Relaxed structures from a DFT study of interstitial H in amorphous Ga-Zn oxide (Ga:Zn = 2:1)

They can include metastable forms and reference structures, such as a clean host or a free molecule. Learned potentials proposed many of the starting structures, and made any amorphous part.

A periodic cell (Ga48HO96Zn24, charge +1), relaxed in r2SCAN:
169
Lattice="12.8389 0 0 0 12.8389 0 0 0 12.8389" pbc="T T T"
O 1.468 4.021 0.069
Zn 9.282 7.84 0.063
Zn 4.431 8.196 0.238
O 11.216 10.768 0.19
Ga 12.476 3.997 0.283
O 11.826 2.219 0.433
O 0.694 12.54 0.407
O 5.207 12.258 0.534
O 4.802 6.313 0.591
O 5.864 9.517 0.627
O 6.955 4.589 0.763
Ga 10.074 1.418 0.886
Zn 3.346 11.326 0.898
O 9.22 12.533 0.923
Zn 2.729 2.801 0.976
O 7.708 7.604 1.239
O 3.168 9.242 1.272
Ga 7.235 2.84 1.357
O 10.748 8.074 1.43
Ga 12.802 0.981 1.462
Ga 11.934 6.686 1.454
Ga 1.407 8.86 1.705
O 9.018 2.658 1.805
O 11.702 4.853 1.789
Ga 11.298 9.833 1.759
Ga 7.359 5.963 1.964
O 1.328 1.961 2.149
Ga 6.968 9.08 2.072
O 3.928 3.812 2.172
Ga 4.383 5.615 2.206
O 0.739 7.145 2.196
O 11.207 0.786 2.437
O 0.192 10.143 2.381
O 7.376 10.882 2.37
Zn 10.095 4.088 2.511
Zn 5.75 11.967 2.471
Ga 8.941 11.784 2.608
O 8.963 5.609 2.8
O 3.82 11.517 2.825
O 6.387 2.404 2.957
O 10.206 10.553 3.039
Zn 3.929 9.504 3.11
O 5.982 5.811 3.155
O 3.318 6.557 3.323
Ga 1.577 6.087 3.472
O 5.678 8.878 3.46
Ga 4.746 3 3.632
O 8.722 0.395 3.816
Ga 1.717 2.482 3.823
O 2.149 9.208 3.779
O 1.362 4.338 3.984
O 8.297 8.397 4.005
Ga 10.441 1.146 4.065
O 3.414 1.727 4.087
Ga 0.928 10.606 4.084
O 5.678 0.039 4.167
Ga 9.176 6.784 4.19
Ga 7.064 1.21 4.306
O 10.209 3.049 4.343
Ga 3.58 12.667 4.317
O 10.857 7.503 4.418
O 1.618 12.298 4.403
Zn 10.369 9.504 4.695
H 10.945 3.379 4.888
Zn 5.117 6.02 4.886
Ga 6.787 8.826 4.937
O 4.857 4.069 5.109
O 0.927 6.686 5.115
O 12.325 10.229 5.178
O 0.597 2.333 5.271
Zn 2.394 8.032 5.33
O 11.336 0.484 5.452
Zn 8.629 3.684 5.647
O 8.732 5.637 5.603
Ga 12.021 6.791 5.608
Zn 0.414 0.425 5.698
O 7.245 2.372 5.693
Ga 0.629 4.133 5.75
O 6.405 7.305 6.016
O 6.769 10.308 5.998
O 11.768 4.965 6.078
O 3.778 6.875 6.088
O 3.911 12.107 6.115
O 9.788 10.409 6.254
O 1.776 9.329 6.545
Zn 10.697 11.962 6.533
Zn 5.615 3.248 6.657
Ga 0.004 9.557 6.805
Ga 5.371 11.162 6.854
Ga 7.895 6.588 6.958
O 1.798 4.384 7.105
O 11.927 7.917 7.089
Ga 3.149 5.647 7.283
Zn 5.029 7.956 7.278
O 8.871 8.09 7.27
Zn 8.271 10.039 7.288
O 1.192 0.132 7.412
O 9.53 3.381 7.39
Ga 3.014 0.053 7.553
O 4.573 9.719 7.645
Ga 10.857 4.58 7.785
O 3.799 1.644 7.936
O 4.339 4.404 7.926
Zn 2.673 9.758 8.091
O 5.937 12.351 8.146
Ga 10.45 7.841 8.196
O 12.831 10.507 8.326
O 6.491 2.98 8.423
O 7.5 5.555 8.376
O 11.007 12.308 8.376
Zn 2.844 3.167 8.502
O 2.233 6.568 8.596
Ga 8.305 2.895 8.705
O 12.387 4.142 8.652
O 10.197 6.075 8.743
Zn 5.506 1.343 8.818
O 4.913 6.954 8.938
O 2.781 11.638 9.01
Zn 5.79 4.849 9.093
Ga 0.827 5.443 9.113
O 7.812 10.519 9.11
Ga 0.863 12.159 9.111
O 8.395 1.167 9.425
O 10.419 9.17 9.495
Ga 11.377 10.803 9.531
Ga 10.091 0.466 9.589
Zn 0.121 2.504 9.66
O 11.099 1.972 9.842
Ga 6.56 11.747 9.794
O 1.78 3.981 9.949
O 2.583 9.111 9.925
Ga 8.535 5.874 10.001
O 12.653 6.732 10.001
Ga 3.322 7.409 10.003
O 7.824 7.777 9.982
O 1.153 0.952 10.055
O 8.877 3.98 10.142
Ga 8.691 9.386 10.248
Ga 6.096 7.417 10.325
Ga 3.45 10.629 10.54
O 5.738 0.654 10.608
O 0.005 11.3 10.622
O 5.286 10.721 10.749
O 10.125 11.788 10.673
O 6.55 5.624 10.844
Ga 10.205 3.036 11.036
Ga 11.363 6.052 11.121
O 4.699 8.063 11.218
Zn 7.667 1.076 11.396
O 2.414 6.496 11.36
O 11.501 4.224 11.526
Ga 2.544 4.665 11.537
O 9.626 6.492 11.475
O 4.259 4.052 11.644
Zn 0.836 7.647 11.584
O 7.567 11.848 11.597
Zn 1.882 0.442 11.75
O 9.374 1.774 12.041
O 2.647 11.418 11.965
O 8.852 9.569 12.07
Ga 5.015 1.006 12.311
Ga 5.61 5.026 12.337
Ga 9.488 11.332 12.325
Ga 0.168 10.939 12.41
Ga 6.155 10.952 12.417
O 3.299 1.432 12.625
O 12.455 6.406 12.58
O 6.523 1.942 12.803
O 0.711 9.171 12.771

A periodic cell (Ga48HO96Zn24, charge +1), relaxed in HSE06:
169
Lattice="12.8389 0 0 0 12.8389 0 0 0 12.8389" pbc="T T T"
O 1.457 4.014 0.06
Zn 9.277 7.841 0.067
Zn 4.454 8.198 0.247
O 11.218 10.757 0.193
Ga 12.471 3.991 0.287
O 11.82 2.221 0.438
O 0.675 12.54 0.394
O 5.21 12.25 0.537
O 4.793 6.307 0.597
O 5.881 9.517 0.64
O 6.942 4.588 0.767
Ga 10.069 1.418 0.886
Zn 3.357 11.322 0.897
O 9.233 12.526 0.922
Zn 2.726 2.794 0.968
O 7.705 7.599 1.242
O 3.166 9.244 1.271
Ga 7.23 2.841 1.355
Ga 11.944 6.687 1.447
O 10.759 8.07 1.428
Ga 12.798 0.981 1.454
Ga 1.408 8.86 1.696
O 9.015 2.666 1.79
O 11.697 4.86 1.779
Ga 11.305 9.827 1.758
Ga 7.353 5.962 1.964
O 1.324 1.951 2.147
Ga 6.978 9.073 2.096
O 3.926 3.804 2.174
Ga 4.38 5.604 2.206
O 0.745 7.146 2.19
O 11.207 0.791 2.429
O 0.197 10.132 2.383
O 7.385 10.88 2.374
Zn 10.087 4.098 2.507
Zn 5.755 11.957 2.485
Ga 8.947 11.78 2.605
O 8.951 5.611 2.807
O 3.825 11.526 2.833
O 6.389 2.407 2.954
O 10.21 10.548 3.031
O 5.974 5.819 3.148
Zn 3.922 9.517 3.107
O 3.311 6.531 3.324
Ga 1.572 6.084 3.466
O 5.67 8.897 3.466
Ga 4.745 2.991 3.626
O 8.728 0.397 3.804
Ga 1.713 2.487 3.814
O 2.154 9.207 3.792
O 1.345 4.338 3.972
O 8.253 8.384 3.974
Ga 10.446 1.14 4.057
O 3.406 1.729 4.083
Ga 0.936 10.599 4.082
O 5.682 0.059 4.165
Ga 9.162 6.797 4.187
Ga 7.074 1.217 4.299
O 10.222 3.041 4.337
Ga 3.579 12.671 4.321
O 10.833 7.515 4.441
O 1.624 12.285 4.411
Zn 10.412 9.535 4.706
H 10.964 3.364 4.87
Zn 5.107 6.013 4.882
Ga 6.774 8.83 4.939
O 4.872 4.059 5.098
O 0.908 6.683 5.098
O 12.348 10.21 5.18
O 0.592 2.339 5.256
Zn 2.377 8.02 5.337
O 11.339 0.47 5.434
Zn 8.656 3.688 5.65
O 8.722 5.649 5.6
Ga 12.012 6.795 5.608
Zn 0.421 0.433 5.698
O 7.264 2.378 5.679
Ga 0.63 4.135 5.741
O 6.404 7.312 6.017
O 6.765 10.311 5.997
O 11.776 4.971 6.081
O 3.773 6.866 6.091
O 3.921 12.124 6.121
O 9.777 10.441 6.241
Zn 5.63 3.244 6.646
O 1.768 9.29 6.579
Zn 10.666 12 6.56
Ga 0.008 9.553 6.814
Ga 5.376 11.169 6.854
Ga 7.896 6.599 6.954
O 1.818 4.369 7.075
O 11.916 7.923 7.085
Ga 3.149 5.64 7.285
Zn 5.022 7.947 7.278
O 8.867 8.098 7.275
Zn 8.27 10.047 7.283
O 1.203 0.139 7.413
O 9.538 3.395 7.4
Ga 3.019 0.057 7.56
O 4.579 9.719 7.619
Ga 10.869 4.589 7.787
O 4.348 4.406 7.919
O 3.807 1.633 7.967
Zn 2.695 9.766 8.089
Ga 10.446 7.849 8.194
O 5.945 12.34 8.158
O 12.802 10.545 8.302
O 6.504 2.978 8.414
O 7.502 5.576 8.377
O 10.979 12.327 8.394
Zn 2.852 3.175 8.484
O 12.4 4.152 8.645
O 2.234 6.549 8.599
Ga 8.314 2.902 8.71
O 10.195 6.082 8.726
Zn 5.523 1.337 8.828
O 4.907 6.957 8.941
O 2.778 11.634 9.008
Zn 5.802 4.844 9.085
Ga 0.829 5.445 9.135
O 7.811 10.512 9.117
Ga 0.863 12.156 9.105
O 8.401 1.185 9.436
O 10.413 9.183 9.483
Ga 11.366 10.818 9.529
Ga 10.089 0.484 9.618
Zn 0.116 2.502 9.662
Ga 6.554 11.73 9.805
O 11.092 1.991 9.853
O 1.781 3.976 9.947
O 2.601 9.107 9.921
Ga 8.543 5.883 9.992
O 12.644 6.727 10.005
Ga 3.326 7.406 10.006
O 7.817 7.773 9.996
O 1.134 0.938 10.056
O 8.878 3.992 10.141
Ga 8.689 9.378 10.245
Ga 6.092 7.4 10.325
Ga 3.445 10.629 10.543
O 5.742 0.641 10.618
O 0.006 11.278 10.611
O 10.135 11.805 10.69
O 6.536 5.615 10.845
O 5.278 10.718 10.761
Ga 10.195 3.047 11.044
Ga 11.364 6.053 11.132
O 4.703 8.047 11.223
O 2.405 6.486 11.344
Zn 7.666 1.064 11.407
O 11.486 4.231 11.542
Ga 2.537 4.66 11.536
O 9.631 6.5 11.464
Zn 0.835 7.647 11.582
O 7.564 11.833 11.6
Zn 1.884 0.434 11.746
O 4.246 4.053 11.668
O 9.376 1.777 12.042
O 2.65 11.416 11.964
O 8.867 9.567 12.06
Ga 5.018 0.994 12.316
Ga 5.6 5.029 12.34
Ga 9.495 11.324 12.328
Ga 0.158 10.938 12.401
Ga 6.154 10.946 12.424
O 3.306 1.424 12.62
O 12.458 6.412 12.577
O 6.522 1.927 12.815
O 0.714 9.177 12.768

A periodic cell (Ga48HO96Zn24, charge -1), relaxed in r2SCAN:
169
Lattice="12.8389 0 0 0 12.8389 0 0 0 12.8389" pbc="T T T"
O 1.462 3.991 0.036
Zn 9.292 7.905 0.139
O 11.215 10.755 0.211
Zn 4.396 8.194 0.259
O 0.651 12.551 0.305
Ga 12.473 4.049 0.367
O 11.874 2.251 0.485
O 5.201 12.317 0.52
O 4.712 6.303 0.579
O 5.834 9.544 0.581
O 6.969 4.646 0.776
Ga 10.108 1.441 0.915
Zn 3.354 11.334 0.889
O 9.228 12.545 0.951
Zn 2.675 2.825 1.069
O 7.716 7.658 1.309
O 3.181 9.267 1.299
Ga 7.258 2.883 1.354
Ga 12.823 0.957 1.467
O 10.763 8.11 1.489
Ga 11.921 6.693 1.567
O 9.046 2.734 1.705
Ga 1.421 8.872 1.745
Ga 11.318 9.866 1.81
O 11.667 4.875 1.862
O 4.185 3.742 2.012
Ga 7.408 5.987 2.013
Ga 6.926 9.149 2.025
O 1.486 1.663 2.165
Ga 4.394 5.581 2.217
O 0.75 7.185 2.241
O 7.392 10.919 2.336
O 11.216 0.763 2.437
O 0.223 10.187 2.385
Zn 5.785 12.044 2.455
Ga 8.974 11.808 2.646
Zn 10.133 4.032 2.73
O 8.997 5.624 2.838
O 3.872 11.53 2.809
O 6.482 2.412 2.977
O 1.607 4.242 3.052
O 5.993 5.876 3.15
Zn 3.968 9.527 3.137
O 10.197 10.534 3.087
O 3.353 6.549 3.342
Ga 1.601 5.973 3.412
O 5.743 8.921 3.481
Ga 4.804 2.973 3.596
Ga 1.745 2.586 3.735
O 2.188 9.203 3.784
O 8.754 0.377 3.861
Ga 10.488 1.239 4.098
O 3.442 1.755 4.082
Ga 0.949 10.578 4.108
O 5.714 0.086 4.157
O 8.447 8.376 4.201
Ga 7.134 1.237 4.349
Ga 9.241 6.702 4.298
Ga 3.607 12.698 4.292
O 10.147 3 4.362
O 1.683 12.239 4.411
O 10.955 7.344 4.476
Zn 10.347 9.411 4.729
Zn 5.082 6.016 4.871
O 0.547 2.331 5.044
Ga 6.852 8.803 4.967
O 4.89 4.065 5.062
O 0.986 6.509 5.082
O 12.339 10.11 5.133
Zn 2.348 7.947 5.277
O 11.397 0.347 5.364
Zn 0.464 0.434 5.592
Zn 8.852 3.565 5.681
O 8.715 5.579 5.683
Ga 12.11 6.601 5.683
O 7.274 2.37 5.768
O 6.38 7.292 6.019
O 6.844 10.322 5.996
O 3.725 6.81 6.096
O 3.96 12.097 6.086
O 11.743 4.904 6.348
O 9.948 10.289 6.392
Ga 0.176 3.447 6.471
Zn 10.763 11.929 6.543
Zn 5.668 3.296 6.64
O 1.736 9.213 6.551
Ga 12.8 9.479 6.79
Ga 5.417 11.151 6.831
O 1.802 4.115 6.988
Ga 7.857 6.552 6.991
O 11.925 7.833 7.119
Ga 2.967 5.524 7.165
O 1.225 0.088 7.326
Zn 4.958 7.877 7.262
O 8.817 8.069 7.316
Zn 8.32 10.036 7.306
Ga 3.038 0.031 7.514
H 12.463 2.351 7.473
O 9.505 3.416 7.55
O 4.593 9.688 7.561
O 4.302 4.427 7.86
O 3.8 1.607 7.957
Ga 10.782 4.653 7.981
Zn 2.701 9.764 8.012
O 5.936 12.349 8.138
Ga 10.423 7.864 8.204
O 12.747 10.567 8.223
O 7.433 5.583 8.447
O 10.938 12.363 8.396
O 6.438 3.022 8.48
Zn 2.845 3.148 8.469
O 2.149 6.518 8.512
Zn 5.506 1.353 8.815
Ga 8.242 2.95 8.803
O 10.105 6.154 8.881
O 12.301 4.347 8.952
O 4.873 6.958 8.968
O 2.78 11.606 8.965
Ga 0.856 12.139 9.041
Zn 5.686 4.887 9.122
O 7.846 10.573 9.116
Ga 0.809 5.554 9.359
O 8.352 1.195 9.477
Zn 0.092 2.497 9.517
O 10.391 9.205 9.499
Ga 11.34 10.84 9.504
Ga 10.068 0.523 9.645
Ga 6.571 11.779 9.79
O 11.076 2.032 9.877
O 1.788 3.946 9.926
Ga 3.253 7.381 9.946
O 2.577 9.105 9.851
O 1.105 0.921 9.992
O 7.751 7.851 10.028
Ga 8.458 5.928 10.089
O 12.571 6.881 10.118
O 8.823 4.017 10.255
Ga 8.675 9.42 10.277
Ga 6.028 7.473 10.362
Ga 3.448 10.608 10.507
O 5.717 0.654 10.609
O 0.022 11.222 10.567
O 5.297 10.703 10.713
O 10.148 11.829 10.715
O 6.546 5.709 10.896
Ga 10.195 3.074 11.101
Ga 11.302 6.11 11.224
O 2.271 6.401 11.208
O 4.58 8.056 11.232
Zn 7.666 1.096 11.439
O 4.33 4.129 11.476
Ga 2.565 4.573 11.513
O 9.565 6.569 11.556
O 7.557 11.874 11.6
Zn 1.876 0.474 11.706
O 11.4 4.298 11.673
Zn 0.794 7.664 11.666
O 2.708 11.453 11.933
O 9.43 1.707 12.033
O 8.844 9.609 12.1
Ga 4.985 1.073 12.293
Ga 5.613 5.049 12.363
Ga 0.138 10.938 12.375
Ga 6.122 11.002 12.393
Ga 9.495 11.362 12.357
O 3.273 1.547 12.541
O 12.437 6.423 12.674
O 6.508 2.002 12.79
O 0.757 9.206 12.79

A periodic cell (Ga48HO96Zn24, charge -1), relaxed in HSE06:
169
Lattice="12.8389 0 0 0 12.8389 0 0 0 12.8389" pbc="T T T"
O 1.452 3.988 0.036
Zn 9.294 7.899 0.137
O 11.221 10.743 0.21
Zn 4.408 8.197 0.255
O 0.634 12.548 0.298
Ga 12.467 4.037 0.368
O 11.864 2.246 0.486
O 5.201 12.311 0.521
O 4.729 6.309 0.591
O 5.843 9.55 0.581
O 6.959 4.647 0.781
Ga 10.101 1.441 0.913
Zn 3.363 11.33 0.889
O 9.24 12.536 0.942
Zn 2.673 2.816 1.056
O 7.722 7.661 1.321
O 3.179 9.267 1.299
Ga 7.253 2.886 1.352
Ga 12.814 0.953 1.458
O 10.778 8.103 1.481
Ga 11.936 6.69 1.555
O 9.04 2.732 1.698
Ga 1.422 8.871 1.734
O 11.662 4.88 1.847
Ga 11.326 9.856 1.806
O 4.169 3.743 2.024
Ga 7.401 5.99 2.014
Ga 6.927 9.153 2.025
O 1.467 1.669 2.161
Ga 4.399 5.576 2.216
O 0.761 7.183 2.228
O 7.399 10.919 2.334
O 11.212 0.765 2.429
O 0.227 10.173 2.387
Zn 5.789 12.037 2.465
Ga 8.98 11.805 2.638
Zn 10.123 4.038 2.718
O 8.981 5.625 2.846
O 3.877 11.534 2.818
O 6.478 2.413 2.971
O 1.583 4.244 3.061
O 5.989 5.878 3.148
Zn 3.964 9.535 3.136
O 10.198 10.528 3.07
O 3.354 6.526 3.348
Ga 1.601 5.973 3.409
O 5.747 8.932 3.479
Ga 4.802 2.966 3.591
Ga 1.743 2.589 3.725
O 8.758 0.376 3.847
O 2.193 9.202 3.797
Ga 10.488 1.238 4.088
O 3.437 1.753 4.066
Ga 0.952 10.57 4.107
O 5.717 0.101 4.154
O 8.439 8.374 4.21
Ga 7.141 1.24 4.336
O 10.152 2.996 4.348
Ga 9.234 6.707 4.298
Ga 3.603 12.701 4.294
O 1.686 12.227 4.415
O 10.942 7.345 4.485
Zn 10.344 9.421 4.727
Zn 5.062 6.01 4.865
Ga 6.846 8.806 4.966
O 0.585 2.339 5.065
O 4.898 4.053 5.055
O 0.968 6.516 5.064
O 12.348 10.108 5.134
Zn 2.327 7.942 5.292
O 11.399 0.353 5.353
Zn 0.469 0.439 5.591
O 7.292 2.369 5.749
Zn 8.87 3.567 5.676
O 8.713 5.588 5.684
Ga 12.103 6.608 5.681
O 6.379 7.298 6.017
O 6.83 10.321 5.997
O 3.718 6.807 6.103
O 3.967 12.124 6.094
O 11.755 4.912 6.354
O 9.929 10.32 6.371
Ga 0.19 3.46 6.475
Zn 10.745 11.957 6.549
Zn 5.691 3.289 6.623
O 1.718 9.19 6.578
Ga 12.792 9.486 6.793
Ga 5.412 11.158 6.832
O 1.798 4.14 7.024
Ga 7.859 6.564 6.984
O 11.912 7.844 7.113
Ga 2.984 5.531 7.192
O 1.229 0.094 7.33
Zn 4.957 7.878 7.259
O 8.813 8.077 7.322
Zn 8.315 10.045 7.3
Ga 3.036 0.04 7.523
H 12.453 2.36 7.463
O 4.581 9.691 7.532
O 9.51 3.422 7.55
O 4.313 4.425 7.864
O 3.797 1.599 7.999
Ga 10.788 4.654 7.977
Zn 2.703 9.763 8.015
O 5.942 12.34 8.146
Ga 10.417 7.867 8.2
O 12.728 10.593 8.208
O 7.441 5.604 8.444
O 10.905 12.364 8.403
O 6.455 3.017 8.463
Zn 2.857 3.159 8.482
O 2.163 6.513 8.539
Zn 5.519 1.349 8.823
Ga 8.254 2.946 8.8
O 10.109 6.156 8.864
O 12.299 4.339 8.95
O 4.874 6.965 8.967
O 2.772 11.606 8.962
Ga 0.855 12.138 9.038
Zn 5.711 4.885 9.102
O 7.837 10.559 9.123
Ga 0.811 5.539 9.345
O 8.353 1.202 9.483
Zn 0.074 2.484 9.514
O 10.388 9.212 9.488
Ga 11.332 10.848 9.499
Ga 10.059 0.524 9.657
Ga 6.568 11.766 9.796
O 11.062 2.03 9.883
O 1.791 3.961 9.939
O 2.597 9.106 9.855
O 1.09 0.912 9.993
Ga 3.266 7.385 9.962
O 7.758 7.84 10.047
Ga 8.472 5.929 10.08
O 12.582 6.854 10.119
O 8.829 4.021 10.244
Ga 8.677 9.412 10.273
Ga 6.036 7.452 10.354
Ga 3.441 10.618 10.507
O 5.722 0.65 10.618
O 0.017 11.211 10.558
O 5.285 10.714 10.718
O 10.151 11.833 10.722
O 6.538 5.691 10.889
Ga 10.187 3.075 11.103
Ga 11.311 6.098 11.225
O 2.303 6.421 11.241
O 4.606 8.052 11.23
Zn 7.663 1.084 11.448
O 4.309 4.122 11.53
Ga 2.555 4.592 11.525
O 9.579 6.565 11.545
O 7.553 11.86 11.596
Zn 1.872 0.467 11.706
O 11.394 4.292 11.68
Zn 0.798 7.656 11.663
O 2.703 11.45 11.934
O 9.424 1.714 12.035
O 8.86 9.605 12.09
Ga 4.988 1.067 12.297
Ga 5.607 5.054 12.364
Ga 0.134 10.934 12.365
Ga 6.117 11.005 12.391
Ga 9.508 11.35 12.356
O 3.276 1.527 12.546
O 12.44 6.423 12.667
O 6.506 1.989 12.802
O 0.759 9.208 12.785

A periodic cell (Ga48O96Zn24), relaxed in r2SCAN:
168
Lattice="12.8389 0 0 0 12.8389 0 0 0 12.8389" pbc="T T T"
O 1.48 3.967 0.043
Zn 9.295 7.866 0.082
Zn 4.424 8.194 0.244
O 11.225 10.771 0.191
Ga 12.483 3.983 0.293
O 11.882 2.205 0.431
O 0.701 12.522 0.381
O 5.216 12.291 0.527
O 4.7 6.287 0.552
O 5.854 9.532 0.596
O 6.935 4.626 0.756
Ga 10.098 1.423 0.879
Zn 3.361 11.326 0.897
O 9.215 12.539 0.913
Zn 2.652 2.776 1.116
O 7.711 7.637 1.246
Ga 7.244 2.873 1.346
O 3.182 9.255 1.279
Ga 11.936 6.689 1.45
O 10.764 8.094 1.423
Ga 12.812 0.941 1.491
O 9.04 2.728 1.655
O 11.617 4.873 1.694
Ga 1.417 8.865 1.715
Ga 11.306 9.848 1.77
Ga 7.399 5.979 1.967
Ga 6.955 9.12 2.042
O 4.066 3.772 2.087
Ga 4.381 5.602 2.202
O 0.738 7.168 2.189
O 1.402 1.73 2.262
O 7.383 10.908 2.35
O 11.191 0.767 2.421
O 0.207 10.172 2.362
Zn 5.765 12.012 2.474
Ga 8.959 11.813 2.613
Zn 10.132 4.044 2.658
O 8.989 5.627 2.799
O 3.834 11.547 2.823
O 6.432 2.425 2.961
O 10.195 10.547 3.039
O 5.988 5.886 3.117
Zn 3.95 9.535 3.118
O 1.365 4.264 3.308
O 3.327 6.556 3.322
Ga 1.581 6.01 3.416
O 5.71 8.915 3.462
Ga 4.765 2.997 3.628
O 8.73 0.389 3.825
O 2.164 9.228 3.76
Ga 1.676 2.594 3.869
Ga 10.452 1.258 4.071
O 3.396 1.787 4.147
O 8.366 8.399 4.075
Ga 0.938 10.617 4.075
O 5.676 0.097 4.158
Ga 9.21 6.753 4.226
Ga 7.105 1.239 4.317
O 10.144 3.028 4.295
Ga 3.581 12.72 4.311
O 10.894 7.488 4.401
O 1.642 12.288 4.441
Zn 10.345 9.477 4.688
Zn 5.14 6.049 4.851
Ga 6.824 8.832 4.938
O 4.913 4.102 5.082
O 0.972 6.612 5.074
O 12.339 10.194 5.143
O 0.555 2.399 5.323
Zn 2.383 7.993 5.265
O 11.366 0.422 5.376
Zn 8.822 3.597 5.576
O 8.741 5.615 5.63
Ga 12.081 6.784 5.574
Zn 0.422 0.438 5.677
O 7.283 2.378 5.726
O 6.422 7.315 6.015
O 6.81 10.325 5.994
O 11.681 5.047 6.132
O 3.801 6.893 6.064
O 3.933 12.116 6.107
O 9.872 10.345 6.316
Ga 0.307 3.885 6.351
O 1.772 9.26 6.534
Zn 10.71 11.959 6.499
Zn 5.717 3.298 6.628
Ga 0.003 9.546 6.779
Ga 5.402 11.178 6.839
O 1.982 4.225 6.91
Ga 7.892 6.562 6.963
O 11.944 7.904 7.078
Ga 3.162 5.604 7.179
Zn 5.033 7.952 7.262
O 8.868 8.063 7.309
Zn 8.301 10.024 7.289
O 1.199 0.169 7.414
O 9.528 3.381 7.439
Ga 3.022 0.047 7.542
O 4.603 9.727 7.621
Ga 10.78 4.644 7.786
O 4.386 4.424 7.894
O 3.812 1.609 7.984
Zn 2.7 9.748 8.04
O 5.97 12.356 8.14
Ga 10.47 7.841 8.188
O 12.517 4.066 8.308
O 12.819 10.541 8.273
Zn 2.9 3.179 8.44
O 7.504 5.561 8.411
O 10.977 12.326 8.359
O 6.491 2.995 8.455
O 2.232 6.491 8.517
Ga 8.298 2.915 8.732
Zn 5.53 1.346 8.819
O 10.218 6.082 8.818
O 4.92 6.968 8.934
O 2.789 11.601 8.978
Zn 5.776 4.845 9.138
O 7.841 10.527 9.104
Ga 0.886 12.134 9.102
Ga 0.848 5.435 9.15
O 8.409 1.183 9.438
O 10.438 9.168 9.494
Ga 11.372 10.818 9.498
Ga 10.113 0.498 9.6
Zn 0.174 2.461 9.697
O 11.138 2.027 9.781
Ga 6.581 11.75 9.787
O 1.726 3.912 9.915
O 2.59 9.079 9.878
O 12.629 6.684 9.964
Ga 3.315 7.37 9.955
O 7.815 7.8 10.013
O 1.177 0.896 10.079
Ga 8.501 5.883 10.054
O 8.881 3.985 10.186
Ga 8.709 9.394 10.248
Ga 6.083 7.448 10.333
Ga 3.465 10.595 10.514
O 5.738 0.649 10.613
O 0.02 11.247 10.595
O 5.307 10.698 10.723
O 10.153 11.807 10.673
O 6.571 5.665 10.867
Ga 10.236 3.037 11.034
Ga 11.348 6.057 11.134
O 2.354 6.416 11.245
O 4.653 8.041 11.219
Zn 7.686 1.084 11.406
O 4.311 4.111 11.441
O 11.572 4.216 11.465
Ga 2.555 4.589 11.513
O 9.618 6.493 11.51
Zn 0.861 7.642 11.594
O 7.573 11.854 11.582
Zn 1.926 0.44 11.782
O 2.708 11.419 11.943
O 9.473 1.684 11.973
O 8.871 9.585 12.067
Ga 5.014 1.046 12.307
Ga 5.594 5.037 12.33
Ga 9.505 11.348 12.323
Ga 0.163 10.931 12.393
Ga 6.146 10.982 12.401
O 3.306 1.513 12.624
O 12.455 6.455 12.557
O 6.536 1.979 12.775
O 0.751 9.179 12.755
